Relaxed structures from a DFT study of interstitial H in amorphous In-Ga-Zn oxide (In:Ga:Zn = 1:4:1)

They can include metastable forms and reference structures, such as a clean host or a free molecule. Learned potentials proposed many of the starting structures, and made any amorphous part.

A periodic cell (Ga48HIn12O102Zn12, charge -1), relaxed in HSE06:
175
Lattice="12.8 0 0 0 12.8 0 0 0 12.8" pbc="T T T"
O 8.429 0.054 0.005
O 5.324 0.099 0.246
O 7.401 4.601 0.189
O 12.797 3.896 0.329
Zn 11.926 5.691 0.266
O 2.694 5.959 0.355
O 11.053 10.806 0.372
O 4.878 3.903 0.462
O 11.711 1.298 0.556
Ga 5.277 1.983 0.574
O 9.518 3.02 0.608
O 8.303 9.985 0.6
In 6.88 11.486 0.649
Ga 1.211 10.745 0.71
Zn 1.595 7.624 0.825
Ga 2.618 0.75 1.124
O 10.31 5.619 1.246
Zn 8.661 1.415 1.278
Zn 1.444 4.664 1.319
O 10.812 8.419 1.428
O 7.915 6.865 1.541
Ga 4.215 8.837 1.471
O 2.712 11.749 1.503
O 6.749 2.192 1.724
Ga 9.795 10.022 1.698
In 4.217 5.42 1.771
O 0.34 6.399 1.773
O 5.585 10.057 1.841
O 5.063 7.268 1.878
O 4.026 1.587 2.034
Ga 7.022 4.091 1.955
O 1.434 1.827 2.061
Ga 10.038 4.028 2.055
Ga 9.607 7.185 2.134
O 2.477 8.87 2.11
Ga 12.421 1.835 2.165
O 0.45 11.151 2.409
Zn 6.798 8.076 2.483
O 7.093 12.142 2.647
O 11.511 3.281 2.942
O 2.625 4.419 2.883
O 8.794 8.845 3.04
O 10.041 11.369 2.98
O 9.304 1.234 3.107
O 8.501 4.121 3.067
O 5.67 4.633 3.1
In 5.673 0.954 3.264
Ga 12.364 6.988 3.326
Ga 2.102 11.559 3.254
Ga 11.786 11.565 3.451
O 12.049 0.669 3.59
Ga 6.064 10.664 3.611
O 10.558 6.611 3.73
In 2.672 2.405 3.826
O 0.139 8.652 3.788
Ga 8.471 12.49 3.939
Ga 2.038 8.684 4.068
O 6.122 8.864 4.155
O 4.952 12.021 4.197
O 2.178 0.234 4.424
Ga 10.587 1.352 4.437
Zn 12.39 4.116 4.449
O 3.197 7.284 4.368
O 2.83 10.329 4.357
Zn 8.27 2.89 4.534
Zn 2.321 5.566 4.528
O 4.66 2.378 4.62
O 7.246 1.181 4.657
O 0.367 5.894 4.653
Ga 8.831 9.42 4.772
O 7.678 10.932 4.844
Ga 5.249 4.271 4.888
O 1.046 2.961 5.043
O 12.67 11.278 5.047
O 10.566 9.821 5.228
In 4.968 7.755 5.389
O 9.727 0.014 5.469
O 10.086 2.749 5.459
Ga 9.943 6.699 5.471
Ga 12.361 9.357 5.526
O 5.969 5.959 5.637
O 3.575 4.582 5.726
O 6.793 3.572 5.825
O 8.515 7.819 5.774
Ga 0.914 12.642 5.758
In 3.784 11.553 5.866
O 1.264 8.74 5.999
O 9.169 5.161 6.144
In 6.023 1.595 6.329
O 11.425 7.414 6.333
O 12.004 4.394 6.494
O 5.329 10.272 6.475
Ga 7.357 5.209 6.571
Ga 12.737 6.129 6.733
Zn 10.409 11.1 6.728
O 0.067 1.002 6.846
Ga 0.376 2.822 6.81
Ga 7.017 11.058 6.856
O 1.959 11.622 6.923
O 4.378 0.453 6.959
O 7.328 0.041 7.129
Ga 10.153 3.705 7.079
O 1.759 6.255 7.099
O 8.61 10.091 7.15
Ga 9.049 0.69 7.156
O 3.958 8.162 7.154
Ga 2.973 4.866 7.446
Ga 2.177 8.064 7.418
O 12.084 10.049 7.414
Ga 8.119 8.382 7.562
O 8.77 2.406 7.839
O 1.73 3.492 7.916
O 6.44 7.845 7.955
Ga 0.919 10.724 8.138
O 10.291 12.521 8.064
Ga 5.179 9.223 8.172
O 11.615 2.64 8.284
O 5.845 2.227 8.395
O 7.382 5.373 8.403
In 11.248 8.426 8.445
O 10.187 4.848 8.621
O 12.503 6.842 8.582
O 6.443 10.553 8.644
Ga 4.465 0.968 8.698
O 9.341 7.632 8.719
O 1.808 9.267 8.796
O 3.959 5.36 8.855
In 11.867 0.654 9.011
Zn 5.685 6.202 8.982
Ga 7.477 2.227 9.277
Ga 8.88 5.908 9.361
O 0.432 11.951 9.409
O 2.954 1.622 9.534
Ga 11.418 3.947 9.579
Ga 1.493 3.14 9.735
O 4.502 8.79 9.848
O 7.832 0.521 9.928
O 0.257 4.596 10.039
H 12.078 10.394 10.038
Ga 6.762 11.692 9.994
O 5.083 12.648 9.994
Ga 0.381 6.45 10.23
O 11.912 9.447 10.156
O 2.056 7.087 10.539
O 0.332 1.888 10.579
O 7.69 3.405 10.67
O 8.426 10.936 10.655
In 2.546 9.144 10.843
Zn 1.588 12.649 10.846
O 10.855 0.159 10.956
O 2.641 3.799 11.048
O 5.526 5.698 10.999
Ga 3.638 2.296 11.119
O 10.692 3.333 11.124
In 3.455 5.717 11.116
Ga 9.073 12.61 11.116
O 9.004 5.75 11.169
O 2.887 11.179 11.208
O 5.411 2.347 11.445
O 7.186 8.214 11.437
Ga 5.542 8.977 11.354
O 12.106 6.904 11.623
Ga 8.713 9.356 11.647
O 5.895 10.813 11.584
Ga 4.407 12.077 11.646
Ga 6.124 4.094 11.694
Ga 9.031 3.983 11.883
O 2.937 0.944 12.142
Ga 12.125 2.586 12.05
In 11.237 8.788 12.109
O 4.059 8.7 12.419
Zn 7.719 6.618 12.452
O 1.032 9.199 12.534
O 0.634 12.174 12.496
Ga 11.632 12.387 12.551
